Orthorhombic Ra2ZnBi2 from first principles

The starting structure is a guess, made by putting other elements into another crystal's structure, with its cell estimated from like compounds, by learned potentials and a fit to DFT's volumes.

We optimised the atoms and lattice with plane-wave PBEsol in our DFT code, keeping the symmetry. We then ran the hybrid HSE06 (VASP) and r2SCAN (VASP) on the result. For comparison we relaxed it with the machine-learned potential PET-MAD-S 1.6.

Computing times, on virtual CPUs of a shared Intel Xeon server
Method | k-points | One run
PBEsol (our DFT code) | 5×5×5 | 2 min on 2 CPUs
r2SCAN (VASP) | 5×5×5 | not given
HISS (our DFT code) | 2×2×2 | 98 s on 2 CPUs
HSE06 (VASP) | 2×2×2 | not given
PET-MAD-S 1.6 | n/a | under 1 s on 1 CPU
One run is the wall time to compute the 10-atom cell from scratch, at fixed geometry with those k-points, plus any analysis of its bands, orbitals and charges, which differs between methods. Semilocal runs correct the energies, forces and stresses of HISS (our DFT code) and HSE06 (VASP) for a coarse k-mesh, and a single run's time leaves them out.

Spin-orbit coupling is left out of the properties listed below, though the crystal holds Bi and Ra. The HSE06 k-mesh is coarse, which can put its gap about 0.05 eV off.

The crystal is orthorhombic (Ibam). Its primitive cell in POSCAR format:
Ra2ZnBi2
1.0
3.7141 -7.3112 -3.5896
3.7141 7.3112 -3.5896
0 0 7.1792
Zn Bi Ra
2 4 4
Direct
0 0 0.75
0 0 0.25
0.0926 0.314 0.7033
0.9074 0.686 0.2967
0.314 0.0926 0.2033
0.686 0.9074 0.7967
0.8405 0.5693 0.7049
0.1595 0.4307 0.2951
0.5693 0.8405 0.2049
0.4307 0.1595 0.7951

Band gap (eV): PBEsol gives 0.26, HSE06 gives 0.83, r2SCAN gives 0.65
Formation energy (eV/atom): PBEsol gives −0.667, PET-MAD-S 1.6 gives −0.787
Volume per atom (Å³): PBEsol gives 38.99, PET-MAD-S 1.6 gives 40.43
Bulk modulus (GPa): PBEsol gives 30, PET-MAD-S 1.6 gives 32
Harmonic-mean electron mass (m_e): HSE06 gives 0.498, r2SCAN gives 0.547
Harmonic-mean hole mass (m_e): HSE06 gives 0.16, r2SCAN gives 0.37
Shear modulus (GPa): PBEsol gives 15, PET-MAD-S 1.6 gives 15
Debye temperature from elasticity (K): PBEsol gives 133, PET-MAD-S 1.6 gives 136

The PBEsol gap is so narrow that the bands may be crossed or inverted.

At 0 K, PBEsol finds no imaginary vibration at the zone centre.